Relaxed structures from a DFT study of N on C's site next to O on C's site in SiC (P63mc)

They can include metastable forms and reference structures, such as a clean host or a free molecule. Learned potentials proposed many of the starting structures, and made any amorphous part.

A periodic cell (C198NOSi200, charge +1), relaxed in DD-r2SCAN (15.1% exact exchange):
400
Lattice="15.3472 0 0 -7.6736 13.2911 0 0 0 20.0951" pbc="T T T"
Si -0.002 0.004 0.006
Si 3.077 0.049 0.025
Si 12.284 0.001 -0.001
Si -1.536 2.665 0.001
Si 1.518 2.65 0.021
Si 3.08 5.306 0.005
Si 6.191 5.349 0.007
Si -1.529 7.99 -0.001
Si 1.546 7.97 0.001
Si -6.127 10.659 0.003
Si -3.062 10.658 0.005
O 5.126 2.816 1.611
N 6.303 5.39 1.803
C 6.147 0.035 1.871
C 9.216 0.005 1.879
C 3.083 0.12 1.916
C 1.38 2.659 1.89
C 7.738 2.692 1.858
C 10.752 2.668 1.875
C 13.763 2.664 1.884
C 3.041 5.246 1.874
C -3.078 5.334 1.879
C -0.043 5.337 1.881
C 9.228 5.335 1.868
C 4.619 7.925 1.875
C -4.595 8.001 1.879
C -1.538 7.997 1.883
C 1.548 7.951 1.886
C 7.686 7.987 1.875
C 0.005 10.638 1.882
C 3.076 10.615 1.881
C 6.135 10.621 1.881
C -6.129 10.667 1.887
C -3.069 10.68 1.889
C 4.599 13.286 1.884
C 7.653 13.287 1.891
Si -0.088 1.76 2.523
Si 6.278 1.773 2.477
Si 9.245 1.78 2.507
Si 12.259 1.769 2.513
Si -1.566 4.435 2.514
Si 1.44 4.42 2.509
Si 10.747 4.439 2.507
Si 7.693 4.473 2.473
Si 3.085 7.038 2.514
Si -3.07 7.104 2.511
Si -0.012 7.1 2.514
Si 6.167 7.056 2.477
Si 9.224 7.107 2.502
Si 1.541 9.733 2.512
Si 4.61 9.719 2.51
Si -4.6 9.773 2.514
Si -1.54 9.768 2.514
Si 7.679 9.758 2.511
Si -6.14 12.444 2.527
Si 0.014 12.408 2.511
Si 3.073 12.393 2.511
Si 6.127 12.39 2.516
Si -3.08 12.459 2.528
Si 4.119 3.934 2.626
Si 2.868 1.89 2.682
C 6.101 1.783 4.347
C -0.043 1.762 4.415
C 9.194 1.771 4.394
C 12.255 1.765 4.403
C -1.555 4.427 4.404
C 1.502 4.41 4.403
C 4.574 4.354 4.383
C 7.656 4.436 4.356
C 10.731 4.429 4.396
C -3.076 7.091 4.4
C -0.01 7.084 4.402
C 3.064 7.059 4.398
C 6.13 7.05 4.362
C 9.207 7.089 4.391
C 1.53 9.736 4.399
C 4.598 9.726 4.397
C 7.663 9.733 4.399
C -4.611 9.75 4.402
C -1.542 9.751 4.403
C -6.161 12.393 4.413
C -3.089 12.413 4.412
C -0.009 12.405 4.397
C 3.06 12.395 4.4
C 6.122 12.392 4.405
C 2.987 1.727 4.528
Si 7.659 2.667 5
Si 10.729 2.658 5.024
Si 13.782 2.655 5.034
Si -0.025 5.313 5.029
Si 3.041 5.292 5.023
Si 6.113 5.286 4.983
Si 9.198 5.32 5.009
Si 12.263 5.319 5.024
Si -1.543 7.976 5.024
Si 1.528 7.962 5.021
Si 4.599 7.951 5.009
Si 7.664 7.957 5.008
Si 10.738 7.977 5.022
Si -3.078 10.634 5.027
Si -0.004 10.628 5.022
Si 3.065 10.621 5.021
Si 6.129 10.62 5.024
Si 9.194 10.621 5.027
Si -1.549 13.286 5.013
Si 1.528 13.287 5.022
Si 4.591 13.283 5.026
Si 7.65 13.281 5.035
Si 1.472 2.646 5.078
Si 4.558 2.611 5.069
Si -4.641 13.257 5.073
C 6.131 0.002 6.897
C 4.593 2.635 6.93
C 1.504 2.655 6.944
C 7.658 2.655 6.885
C 10.731 2.655 6.905
C 13.795 2.656 6.916
C -0.014 5.312 6.911
C 3.059 5.298 6.901
C 6.119 5.298 6.876
C 9.194 5.311 6.892
C 12.266 5.315 6.907
C -1.542 7.973 6.906
C 1.53 7.965 6.903
C 4.599 7.96 6.893
C 7.66 7.962 6.893
C 10.734 7.972 6.904
C -3.077 10.63 6.91
C -0.004 10.629 6.904
C 3.065 10.625 6.903
C 6.13 10.624 6.906
C 9.197 10.623 6.91
C -4.618 13.268 6.943
C 1.528 13.287 6.902
C 4.595 13.286 6.908
C 7.66 13.284 6.916
Si 7.667 0.883 7.528
Si 10.735 0.882 7.535
Si 13.8 0.882 7.543
Si 3.053 3.532 7.549
Si 6.128 3.535 7.534
Si 9.196 3.541 7.526
Si 12.264 3.544 7.54
Si -1.546 6.202 7.538
Si 1.524 6.195 7.535
Si 4.595 6.19 7.526
Si 7.657 6.191 7.519
Si 10.731 6.2 7.531
Si -3.076 8.857 7.537
Si -0.005 8.856 7.534
Si 3.066 8.852 7.53
Si 6.13 8.851 7.53
Si 9.196 8.851 7.532
Si -1.54 11.515 7.532
Si 1.531 11.514 7.533
Si 4.597 11.513 7.536
Si 7.663 11.51 7.541
Si 1.519 0.875 7.556
Si 4.593 0.866 7.554
Si -0.023 3.544 7.557
Si -4.615 11.502 7.554
C 1.528 0.881 9.44
C 4.6 0.878 9.437
C 7.669 0.885 9.419
C 10.739 0.884 9.424
C 13.807 0.884 9.431
C -0.011 3.544 9.44
C 3.063 3.539 9.433
C 6.134 3.54 9.422
C 9.201 3.541 9.416
C 12.27 3.544 9.427
C -1.54 6.202 9.427
C 1.531 6.197 9.425
C 4.599 6.196 9.417
C 7.664 6.197 9.412
C 10.736 6.2 9.42
C -3.073 8.858 9.425
C -0.002 8.858 9.424
C 3.067 8.856 9.42
C 6.133 8.856 9.42
C 9.201 8.855 9.422
C -4.61 11.509 9.438
C -1.537 11.517 9.423
C 1.533 11.516 9.422
C 4.6 11.516 9.425
C 7.668 11.515 9.43
Si 4.601 2.653 10.05
Si 7.67 2.656 10.043
Si 10.737 2.657 10.043
Si 3.066 5.313 10.048
Si 6.134 5.313 10.042
Si 9.201 5.314 10.038
Si 12.272 5.316 10.046
Si -1.538 7.974 10.047
Si 1.533 7.971 10.045
Si 4.6 7.97 10.042
Si 7.668 7.97 10.041
Si 10.738 7.973 10.044
Si -0.001 10.631 10.045
Si 3.067 10.629 10.044
Si 6.134 10.628 10.047
Si -1.536 13.287 10.049
Si 1.532 13.289 10.043
Si 4.6 13.288 10.047
Si 1.527 2.655 10.056
Si 13.804 2.656 10.054
Si -0.006 5.316 10.052
Si -3.071 10.629 10.05
Si 9.202 10.626 10.051
Si -4.61 13.284 10.056
Si 7.667 13.287 10.054
C -0.001 0 11.937
C 3.07 0 11.938
C 6.141 0 11.932
C 9.209 -0.001 11.927
C 12.278 -0.001 11.931
C -1.535 2.658 11.936
C 1.535 2.659 11.939
C 4.605 2.658 11.933
C 7.675 2.658 11.927
C 10.743 2.659 11.927
C -3.069 5.318 11.929
C 0.001 5.318 11.935
C 3.07 5.316 11.932
C 6.139 5.317 11.927
C 9.208 5.318 11.923
C -4.603 7.976 11.928
C -1.533 7.976 11.931
C 1.536 7.974 11.931
C 4.604 7.973 11.928
C 7.674 7.975 11.925
C -6.139 10.633 11.934
C -3.067 10.634 11.933
C 0.001 10.633 11.93
C 3.07 10.631 11.929
C 6.138 10.631 11.931
Si 0.001 1.773 12.564
Si 3.071 1.774 12.563
Si 6.142 1.773 12.557
Si 9.211 1.772 12.553
Si 12.278 1.772 12.558
Si -1.534 4.432 12.56
Si 1.536 4.432 12.564
Si 4.606 4.432 12.558
Si 7.676 4.432 12.552
Si 10.744 4.432 12.553
Si -3.068 7.091 12.557
Si 0.001 7.091 12.56
Si 3.071 7.088 12.56
Si 6.14 7.091 12.553
Si 9.21 7.09 12.553
Si -4.603 9.749 12.559
Si -1.533 9.748 12.56
Si 1.536 9.746 12.558
Si 4.605 9.745 12.558
Si 7.674 9.747 12.558
Si -6.138 12.406 12.564
Si -3.067 12.406 12.561
Si 0.003 12.404 12.558
Si 3.071 12.404 12.557
Si 6.139 12.404 12.561
C 6.147 1.776 14.449
C 9.218 1.773 14.443
C 12.285 1.774 14.448
C 7.681 4.436 14.442
C 10.75 4.434 14.444
C -3.064 7.094 14.448
C 6.146 7.097 14.443
C 9.215 7.095 14.444
C 1.54 9.748 14.45
C 7.68 9.753 14.449
C 0.007 12.407 14.449
C 3.076 12.405 14.448
C 0.008 1.777 14.456
C 3.078 1.779 14.457
C -1.529 4.434 14.45
C 1.542 4.435 14.457
C 4.612 4.436 14.451
C 0.005 7.093 14.451
C 3.075 7.089 14.454
C 4.609 9.747 14.45
C -4.598 9.753 14.45
C -1.53 9.752 14.451
C -6.132 12.412 14.455
C -3.063 12.411 14.453
C 6.145 12.408 14.451
Si 0.006 0.004 15.073
Si 3.077 0.007 15.073
Si 6.147 0.004 15.067
Si 9.217 0.002 15.065
Si 12.284 0.002 15.068
Si -1.529 2.662 15.07
Si 1.543 2.664 15.076
Si 4.615 2.665 15.068
Si 7.687 2.662 15.056
Si 10.752 2.662 15.062
Si -3.063 5.322 15.065
Si 0.005 5.321 15.071
Si 3.078 5.318 15.076
Si 6.149 5.328 15.057
Si 9.218 5.323 15.06
Si -4.598 7.982 15.067
Si -1.53 7.98 15.069
Si 1.54 7.976 15.071
Si 4.611 7.976 15.071
Si 7.682 7.983 15.064
Si -6.131 10.64 15.072
Si -3.064 10.639 15.072
Si 0.006 10.635 15.069
Si 3.075 10.634 15.069
Si 6.145 10.636 15.069
C 7.697 2.666 16.94
C 10.759 2.663 16.947
C -3.06 5.325 16.95
C 6.158 5.336 16.94
C 9.224 5.328 16.945
C 7.687 7.989 16.95
C 0.009 0.008 16.959
C 3.082 0.016 16.963
C 6.152 0.008 16.956
C 9.221 0.004 16.951
C 12.287 0.004 16.954
C -1.524 2.664 16.955
C 1.549 2.667 16.969
C 4.628 2.672 16.963
C 0.008 5.323 16.957
C 3.084 5.315 16.973
C -4.594 7.988 16.952
C -1.527 7.984 16.955
C 1.544 7.976 16.957
C 4.615 7.974 16.96
C -6.127 10.648 16.959
C -3.062 10.646 16.959
C 0.01 10.637 16.955
C 3.078 10.634 16.954
C 6.147 10.638 16.955
Si 6.18 3.573 17.547
Si 1.541 0.893 17.59
Si 4.622 0.895 17.575
Si 7.692 0.893 17.57
Si 10.756 0.892 17.577
Si 13.82 0.892 17.584
Si 3.086 3.542 17.592
Si 0.006 3.553 17.585
Si 9.232 3.557 17.566
Si 12.29 3.554 17.577
Si -1.528 6.213 17.58
Si 1.543 6.205 17.586
Si 4.623 6.203 17.589
Si 7.694 6.22 17.569
Si 10.757 6.216 17.575
Si -3.06 8.874 17.583
Si 0.01 8.864 17.583
Si 3.078 8.862 17.582
Si 6.149 8.867 17.58
Si 9.221 8.877 17.58
Si -4.593 11.537 17.592
Si -1.523 11.524 17.58
Si 1.546 11.522 17.58
Si 4.612 11.523 17.581
Si 7.681 11.526 17.585
C 6.209 3.591 19.433
C 1.537 0.895 19.482
C 4.637 0.912 19.487
C 7.696 0.898 19.464
C 10.755 0.894 19.469
C 13.817 0.893 19.476
C 3.109 3.52 19.527
C 0.007 3.554 19.476
C 9.242 3.563 19.456
C 12.29 3.558 19.467
C -1.529 6.217 19.47
C 1.549 6.194 19.478
C 4.629 6.19 19.499
C 7.701 6.226 19.457
C 10.76 6.224 19.465
C -3.059 8.885 19.475
C 0.013 8.863 19.475
C 3.08 8.856 19.473
C 6.148 8.863 19.471
C 9.224 8.886 19.472
C -1.52 11.53 19.473
C 1.547 11.522 19.472
C 4.611 11.521 19.472
C 7.678 11.527 19.476
C -4.59 11.56 19.491
Si 4.712 2.687 19.97
Si 6.169 0.005 20.08
Si 9.227 0.003 20.088
Si 7.728 2.672 20.063
Si 10.764 2.667 20.086
Si -3.062 5.33 20.089
Si -0.003 5.325 20.092
Si 9.235 5.337 20.079
Si -4.591 7.996 20.091
Si 4.615 7.972 20.089
Si 7.694 7.996 20.085
Si 0.013 10.636 20.092
Si 3.079 10.63 20.092
Si 6.144 10.635 20.092

A periodic cell (C198NOSi200, charge -1), relaxed in DD-r2SCAN (15.1% exact exchange):
400
Lattice="15.3472 0 0 -7.6736 13.2911 0 0 0 20.0951" pbc="T T T"
Si -0.001 0.001 -0.001
Si 3.069 0.001 0
Si 1.533 2.659 0.001
Si 4.605 2.659 -0.002
Si -0.002 5.316 -0.001
Si 3.069 5.317 0.001
Si -1.536 7.974 -0.002
Si 1.534 7.974 0
Si 4.604 7.972 0
Si 7.672 7.973 -0.002
Si -6.139 10.633 0
Si -3.07 10.633 0
Si 6.138 10.633 0
C 0 0 1.884
C 3.069 0.001 1.885
C 6.14 0 1.883
C 9.209 -0.001 1.881
C 12.278 0 1.881
C -1.536 2.658 1.882
C 1.535 2.658 1.886
C 4.606 2.658 1.885
C 7.674 2.657 1.883
C 10.742 2.657 1.881
C 0 5.316 1.884
C 3.071 5.316 1.886
C 6.141 5.313 1.886
C 9.206 5.314 1.884
C 12.276 5.315 1.88
C -4.605 7.974 1.882
C -1.535 7.974 1.883
C 1.535 7.973 1.884
C 4.606 7.972 1.885
C 7.673 7.973 1.884
C -6.139 10.633 1.884
C -3.07 10.632 1.883
C 0.001 10.632 1.882
C 3.07 10.631 1.882
C 6.139 10.633 1.884
Si 0 1.772 2.513
Si 3.072 1.773 2.515
Si 6.141 1.772 2.516
Si 9.207 1.771 2.514
Si 12.276 1.772 2.511
Si -1.536 4.43 2.511
Si 1.535 4.43 2.513
Si 4.606 4.429 2.517
Si 7.674 4.425 2.52
Si 10.742 4.429 2.512
Si -3.07 7.087 2.511
Si 0 7.088 2.512
Si 3.07 7.087 2.514
Si 6.14 7.084 2.516
Si 9.208 7.087 2.512
Si -4.605 9.746 2.512
Si -1.535 9.746 2.512
Si 1.535 9.746 2.512
Si 4.605 9.745 2.512
Si 7.674 9.746 2.513
Si -6.139 12.405 2.514
Si -3.069 12.404 2.511
Si 0.001 12.404 2.511
Si 3.07 12.404 2.51
Si 6.139 12.405 2.513
C 0.002 1.772 4.402
C 3.074 1.773 4.406
C 6.143 1.77 4.408
C 9.21 1.768 4.406
C 12.278 1.771 4.401
C -1.535 4.43 4.401
C 1.536 4.43 4.402
C 4.607 4.429 4.407
C 7.676 4.42 4.416
C 10.743 4.43 4.402
C -3.07 7.088 4.4
C 0 7.088 4.402
C 3.071 7.087 4.403
C 6.142 7.081 4.408
C 9.209 7.088 4.4
C -4.604 9.747 4.4
C -1.534 9.746 4.401
C 1.536 9.745 4.401
C 4.607 9.743 4.401
C 7.674 9.746 4.403
C -6.138 12.406 4.403
C -3.07 12.403 4.399
C 0.001 12.402 4.4
C 3.073 12.401 4.399
C 6.14 12.405 4.403
Si 0.001 0.001 5.026
Si 3.072 0 5.026
Si 12.278 -0.001 5.025
Si -1.534 2.658 5.024
Si 1.538 2.658 5.026
Si 4.611 2.658 5.034
Si 10.744 2.658 5.027
Si -3.07 5.316 5.024
Si 0 5.315 5.024
Si 3.072 5.314 5.027
Si 6.143 5.308 5.04
Si 9.209 5.317 5.029
Si -4.605 7.975 5.023
Si -1.535 7.974 5.024
Si 1.536 7.973 5.024
Si 4.608 7.971 5.025
Si 7.675 7.973 5.027
Si -6.138 10.633 5.025
Si -3.069 10.632 5.023
Si 0.001 10.631 5.025
Si 3.073 10.629 5.023
Si 6.14 10.632 5.025
Si -1.536 13.287 5.021
Si 1.539 13.285 5.022
Si 7.678 2.646 5.051
C 0.001 0.002 6.909
C 3.073 0.001 6.909
C 12.277 0 6.909
C -1.532 2.659 6.906
C 1.539 2.659 6.908
C 4.615 2.659 6.919
C 10.745 2.66 6.907
C -3.069 5.318 6.906
C 0.001 5.316 6.906
C 3.072 5.314 6.907
C 6.146 5.302 6.927
C 9.209 5.321 6.905
C -4.604 7.978 6.904
C -1.535 7.974 6.906
C 1.537 7.972 6.905
C 4.61 7.97 6.906
C 7.675 7.976 6.909
C -6.138 10.635 6.908
C -3.07 10.631 6.905
C 0.001 10.629 6.907
C 3.075 10.625 6.904
C 6.14 10.633 6.908
C -1.54 13.282 6.897
C 1.544 13.278 6.899
C 7.685 2.626 6.952
Si 7.677 0.828 7.547
Si 1.539 0.888 7.538
Si 4.611 0.887 7.537
Si 10.738 0.888 7.536
Si 13.811 0.887 7.538
Si 0.003 3.544 7.537
Si 3.077 3.543 7.543
Si 12.28 3.546 7.537
Si -1.534 6.202 7.536
Si 1.537 6.2 7.537
Si 4.608 6.197 7.542
Si 7.677 6.204 7.549
Si 10.745 6.209 7.54
Si -3.069 8.862 7.538
Si 0.001 8.858 7.536
Si 3.074 8.854 7.536
Si 6.141 8.86 7.539
Si 9.21 8.863 7.54
Si -4.601 11.52 7.538
Si -1.536 11.513 7.542
Si 1.541 11.506 7.54
Si 4.604 11.518 7.537
Si 7.675 11.521 7.538
Si 6.16 3.523 7.581
Si 9.214 3.552 7.554
N 7.666 0.555 9.265
C 1.544 0.889 9.427
C 4.64 0.888 9.425
C 10.705 0.893 9.425
C 13.805 0.888 9.427
C 0.004 3.544 9.424
C 3.077 3.543 9.43
C 12.288 3.548 9.423
C 9.272 3.633 9.407
C -1.531 6.204 9.424
C 1.533 6.2 9.424
C 4.595 6.211 9.422
C 7.676 6.221 9.438
C 10.767 6.242 9.424
C -3.064 8.869 9.426
C 0.002 8.853 9.424
C 3.072 8.851 9.422
C 6.138 8.867 9.428
C 9.211 8.872 9.429
C -4.6 11.524 9.427
C -1.544 11.498 9.432
C 1.551 11.491 9.424
C 4.603 11.52 9.427
C 7.675 11.524 9.427
C 6.145 3.543 9.475
Si 0.002 0.005 10.048
Si 3.089 0.006 10.049
Si 12.26 0.002 10.048
Si -1.533 2.662 10.046
Si 10.739 2.675 10.042
Si -3.067 5.324 10.047
Si 0 5.317 10.047
Si 3.068 5.318 10.05
Si -1.534 7.975 10.046
Si 1.536 7.971 10.046
Si 4.604 7.975 10.05
Si -6.135 10.642 10.049
Si 0.004 10.624 10.045
Si 3.075 10.617 10.048
Si 6.139 10.638 10.05
Si -1.493 13.279 10.022
Si 1.497 13.274 10.036
Si 1.539 2.662 10.051
Si 4.614 2.658 10.073
Si 6.129 5.341 10.076
Si 9.24 5.374 10.071
Si -4.594 7.996 10.052
Si 7.674 7.986 10.056
Si -3.067 10.633 10.052
Si 7.752 3.234 10.405
O 8.295 1.921 11.218
C 0.009 0.003 11.932
C 3.081 0.011 11.931
C 6.19 0.065 11.915
C -1.527 2.659 11.93
C 1.515 2.662 11.933
C 4.541 2.682 11.939
C 10.788 2.661 11.928
C -3.066 5.32 11.93
C -0.008 5.319 11.931
C 3.043 5.328 11.933
C 6.055 5.395 11.941
C -4.595 8.006 11.935
C -1.537 7.978 11.931
C 1.529 7.975 11.93
C 4.598 7.986 11.933
C 7.676 7.987 11.939
C -6.133 10.644 11.933
C -0.001 10.629 11.931
C 3.092 10.592 11.931
C 6.146 10.634 11.934
C -3.058 10.657 11.934
C 1.603 13.151 11.932
C 4.616 13.282 11.932
C 9.248 5.369 11.958
Si 7.588 4.438 12.403
Si 9.336 1.632 12.463
Si -3.033 12.446 12.547
Si -0.002 1.776 12.559
Si 3.05 1.782 12.563
Si 12.301 1.77 12.558
Si 6.122 1.898 12.616
Si -1.539 4.433 12.557
Si 1.522 4.434 12.558
Si 4.577 4.45 12.561
Si 10.738 4.443 12.561
Si -3.073 7.094 12.557
Si -0.004 7.09 12.557
Si 3.065 7.094 12.559
Si 6.125 7.116 12.57
Si 9.221 7.108 12.573
Si 1.537 9.744 12.558
Si 4.614 9.736 12.562
Si -4.593 9.769 12.562
Si -1.534 9.751 12.556
Si 7.682 9.754 12.562
Si 3.112 12.338 12.563
Si -6.126 12.413 12.558
Si 0.013 12.404 12.56
Si 6.151 12.405 12.557
C 9.184 1.766 14.364
C 12.274 1.769 14.447
C -1.54 4.431 14.449
C 7.665 4.431 14.391
C 10.74 4.432 14.447
C -3.073 7.09 14.45
C -0.003 7.09 14.45
C -1.536 9.747 14.449
C -3.067 12.41 14.443
C -0.007 1.774 14.452
C 3.053 1.777 14.454
C 6.098 1.762 14.5
C 1.528 4.433 14.452
C 4.594 4.432 14.452
C 3.068 7.092 14.452
C 6.138 7.1 14.458
C 9.206 7.102 14.459
C 1.534 9.748 14.451
C 4.607 9.747 14.454
C -4.603 9.754 14.453
C 7.676 9.754 14.453
C -6.137 12.41 14.45
C -0.01 12.403 14.451
C 3.077 12.396 14.452
C 6.142 12.406 14.45
Si 7.653 2.668 15.015
Si 10.726 2.657 15.038
Si 6.145 5.312 15.044
Si 9.189 5.313 15.041
Si 1.527 13.289 15.045
Si 0.001 0.003 15.07
Si 3.072 0.006 15.067
Si 6.128 0.002 15.08
Si 1.526 2.662 15.073
Si 4.586 2.659 15.083
Si 13.806 2.659 15.069
Si -0.005 5.318 15.07
Si 3.066 5.318 15.07
Si 12.27 5.316 15.066
Si -4.607 7.979 15.071
Si -1.539 7.976 15.068
Si 1.533 7.975 15.07
Si 4.605 7.975 15.075
Si 7.673 7.98 15.074
Si -6.137 10.638 15.071
Si -3.069 10.64 15.066
Si -0.003 10.634 15.069
Si 3.071 10.629 15.074
Si 6.141 10.635 15.071
Si 4.605 13.289 15.07
C 9.207 0.004 16.938
C 7.676 2.659 16.928
C 10.732 2.654 16.933
C 6.138 5.316 16.943
C 9.203 5.316 16.941
C 0 0.001 16.956
C 3.07 0.002 16.955
C 12.278 0 16.955
C 1.529 2.661 16.959
C 4.594 2.664 16.967
C 13.808 2.659 16.954
C -0.004 5.318 16.956
C 3.065 5.318 16.957
C 12.273 5.317 16.952
C -4.605 7.977 16.957
C -1.537 7.975 16.955
C 1.532 7.975 16.956
C 4.602 7.975 16.96
C 7.672 7.978 16.959
C -6.139 10.636 16.957
C -3.069 10.636 16.955
C -0.001 10.632 16.955
C 3.069 10.631 16.958
C 6.139 10.634 16.957
C -1.535 13.287 16.965
Si 1.534 0.888 17.583
Si 4.604 0.889 17.584
Si 7.673 0.892 17.57
Si 10.739 0.887 17.572
Si 13.811 0.887 17.582
Si -0.005 3.545 17.584
Si 3.065 3.548 17.589
Si 6.141 3.544 17.57
Si 9.201 3.545 17.567
Si 12.268 3.542 17.572
Si -1.54 6.203 17.581
Si 1.532 6.203 17.583
Si 4.606 6.199 17.579
Si 7.671 6.2 17.575
Si 10.735 6.201 17.575
Si -3.071 8.863 17.582
Si -0.002 8.861 17.582
Si 3.068 8.859 17.585
Si 6.138 8.861 17.585
Si 9.207 8.862 17.584
Si -4.604 11.521 17.583
Si -1.535 11.519 17.586
Si 1.533 11.522 17.576
Si 4.603 11.519 17.583
Si 7.673 11.52 17.584
C 1.534 0.887 19.475
C 4.603 0.886 19.476
C 7.674 0.888 19.467
C 10.742 0.886 19.467
C 13.812 0.886 19.473
C -0.003 3.544 19.475
C 3.066 3.545 19.479
C 6.14 3.543 19.468
C 9.207 3.544 19.465
C 12.273 3.542 19.467
C -1.537 6.202 19.473
C 1.533 6.202 19.475
C 4.605 6.201 19.473
C 7.672 6.202 19.47
C 10.739 6.202 19.47
C -3.07 8.861 19.473
C -0.001 8.86 19.474
C 3.068 8.86 19.476
C 6.138 8.861 19.476
C 9.207 8.862 19.475
C -4.604 11.52 19.475
C -1.535 11.517 19.477
C 1.534 11.521 19.469
C 4.604 11.519 19.474
C 7.673 11.52 19.475
Si 6.14 0.001 20.092
Si 9.207 0.002 20.09
Si 12.276 0.001 20.091
Si 7.674 2.658 20.09
Si 10.739 2.658 20.089
Si 13.809 2.658 20.092
Si 6.14 5.314 20.093
Si 9.205 5.314 20.091
Si 12.274 5.315 20.09
Si 10.742 7.974 20.092
Si 0 10.633 20.093
Si 3.068 10.633 20.092
